Relaxed surfaces of ZnBeGe2N4 (I-4)

Miller indices refer to the conventional cell with roughly a = 4.4 Å, c = 8.7 Å. A slab's termination, or an adsorbate's site, needn't be the most stable one. Unless it was free, the lattice is the bulk crystal's, which may come from another functional.

A (110) slab (4 Be, 8 Ge, 16 N and 4 Zn atoms), relaxed in r2SCAN+rVV10 with the first 16 atoms held:
32
Lattice="5.2969 0 0 -1.7374 5.0039 0 0 0 24.8189" pbc="T T F"
N 4.326 0.634 10.04
Be 2.648 0 10.127
Ge -0.869 2.502 10.127
N 0.862 3.211 10.214
N 1.885 0.65 11.616
Zn 0 0 11.662
Ge 1.78 2.502 11.662
N 3.564 3.01 11.708
N 0.809 3.136 13.111
Ge 2.648 0 13.197
Be -0.869 2.502 13.197
N 4.379 0.709 13.284
Ge 0 0 14.733
Zn 1.78 2.502 14.733
N 3.664 3.152 14.687
N 1.784 0.509 14.779
N 0.694 3.155 6.873
N 4.354 0.727 7.123
Be -0.709 2.418 7.298
Ge 1.04 4.831 7.258
Zn 1.764 2.517 8.478
N 3.644 3.152 8.548
Ge 0.001 0.003 8.555
N 1.762 0.556 8.641
N 4.32 0.636 16.2
Ge -0.861 2.495 16.278
Be 0.92 4.997 16.342
N 0.85 3.226 16.418
Ge 1.938 2.311 17.593
Zn -1.613 4.931 17.714
N 1.883 0.587 17.782
N 3.547 3.034 17.803

A (100) slab (5 Be, 10 Ge, 20 N and 5 Zn atoms), relaxed in r2SCAN+rVV10:
40
Lattice="4.3422 0 0 0 8.6325 0 0 0 24.9829" pbc="T T F"
N 0.383 3.92 7.309
N 3.92 4.86 7.365
Ge 2.194 0.08 7.846
Zn 2.148 4.314 8.097
Ge 4.083 2.006 8.154
Be 4.273 6.282 8.4
N 3.228 7.416 9.041
N 1.222 1.251 9.12
N 1.049 5.481 9.341
N 3.194 3.166 9.394
Zn 0.026 0.026 10.204
Be 2.134 2.169 10.313
Ge 2.205 6.529 10.349
Ge 4.326 4.284 10.362
N 1.047 3.147 11.343
N 3.172 1.14 11.408
N 3.365 5.501 11.398
N 1.113 7.521 11.48
Ge 2.171 0.026 12.491
Ge 0 2.12 12.491
Zn 2.171 4.326 12.491
Be 0 6.501 12.491
N 3.23 7.521 13.503
N 1.17 1.14 13.575
N 3.295 3.147 13.64
N 0.977 5.501 13.585
Ge 0.016 4.284 14.621
Ge 2.137 6.529 14.634
Be 2.208 2.169 14.669
Zn 4.316 0.026 14.779
N 1.148 3.166 15.588
N 3.293 5.481 15.642
N 3.121 1.251 15.863
N 1.114 7.416 15.942
Be 0.069 6.282 16.582
Ge 0.259 2.006 16.828
Zn 2.194 4.314 16.886
Ge 2.148 0.08 17.137
N 0.422 4.86 17.618
N 3.959 3.92 17.674

A (102) slab (7 Be, 14 Ge, 28 N and 7 Zn atoms), relaxed in r2SCAN+rVV10 with the first 24 atoms held:
56
Lattice="4.3422 0 0 0 12.2449 0 0 0 23.3233" pbc="T T F"
N 1.057 1.522 10.031
Ge 0 3.043 10.154
N 0.992 4.609 10.231
Be 0 6.104 10.154
N 1.114 7.512 10.163
Zn 0 9.165 10.154
N 1.179 10.773 10.19
Ge 0 12.227 10.154
N 3.228 6.105 11.562
Zn 2.171 1.503 11.685
N 3.35 3.111 11.721
Ge 2.171 4.564 11.685
Ge 2.171 7.626 11.685
Be 2.171 10.687 11.685
N 3.285 12.095 11.694
N 3.163 9.192 11.762
N 1.057 10.688 13.092
Be 0 3.025 13.215
N 1.114 4.432 13.224
Zn 0 6.086 13.215
Ge 0 9.147 13.215
Ge 0 12.208 13.215
N 0.992 1.53 13.292
N 1.179 7.693 13.252
N 0.9 4.603 6.879
N 1.283 1.61 7.053
N 1.016 10.531 7.15
N 1.016 7.7 7.159
Zn 0.224 12.243 7.156
Ge 0.216 2.961 7.267
Ge 0.161 6.155 7.31
Be 0.193 9.194 7.389
N 3.227 9.182 8.496
Ge 2.142 10.733 8.529
Be 2.19 1.481 8.576
N 3.26 2.947 8.609
Zn 2.158 4.567 8.58
Ge 2.177 7.691 8.612
N 3.171 0.045 8.664
N 3.286 6.18 8.658
N 3.222 3.018 14.675
Be 2.206 7.631 14.741
N 3.342 0.006 14.786
Ge 2.149 1.455 14.831
Ge 2.159 4.496 14.782
N 3.26 8.986 14.757
N 3.105 6.13 14.85
Zn 2.156 10.681 14.863
Ge 0.186 6.143 16.006
Ge 0.178 9.197 16.102
Be 0.221 12.198 16.061
Zn 0.168 2.869 16.208
N 1.114 7.648 16.229
N 1.141 1.268 16.307
N 1.052 4.618 16.273
N 0.874 10.736 16.44

A (110) slab (6 Be, 12 Ge, 24 N and 6 Zn atoms), relaxed in r2SCAN+rVV10 with the first 16 atoms held:
48
Lattice="5.2969 0 0 -1.7374 5.0039 0 0 0 30.9596" pbc="T T F"
N 0.809 3.136 13.111
Ge 2.648 0 13.197
Be -0.869 2.502 13.197
N 4.379 0.709 13.284
Ge 0 0 14.733
Zn 1.78 2.502 14.733
N 3.664 3.152 14.687
N 1.784 0.509 14.779
N 4.326 0.634 16.181
Be 2.648 0 16.268
Ge -0.869 2.502 16.268
N 0.862 3.211 16.354
Zn 0 0 17.803
N 1.885 0.65 17.757
Ge 1.78 2.502 17.803
N 3.564 3.01 17.849
N 0.69 3.158 6.874
N 4.357 0.724 7.128
Be -0.708 2.416 7.308
Ge 1.042 4.831 7.268
Zn 1.765 2.515 8.467
N 3.646 3.145 8.561
Ge -1.73 5 8.554
N 1.764 0.556 8.651
N 4.332 0.625 10.037
Ge 4.424 2.493 10.146
Be 2.653 0.008 10.161
N 0.858 3.214 10.194
N 1.884 0.653 11.62
Ge 1.773 2.507 11.649
N 3.559 3.01 11.716
Zn -1.737 5.002 11.659
Ge 2.645 0.004 19.342
Be 4.426 2.502 19.337
N 0.811 3.137 19.258
N 4.377 0.708 19.427
N 3.673 3.148 20.812
N 1.782 0.509 20.918
Zn 1.788 2.503 20.866
Ge 3.558 5.001 20.875
N 4.32 0.633 22.34
Ge -0.858 2.493 22.41
Be 0.921 4.996 22.481
N 0.854 3.223 22.554
Ge 1.94 2.309 23.728
N 1.885 0.586 23.922
N 3.55 3.031 23.934
Zn -1.611 4.929 23.854
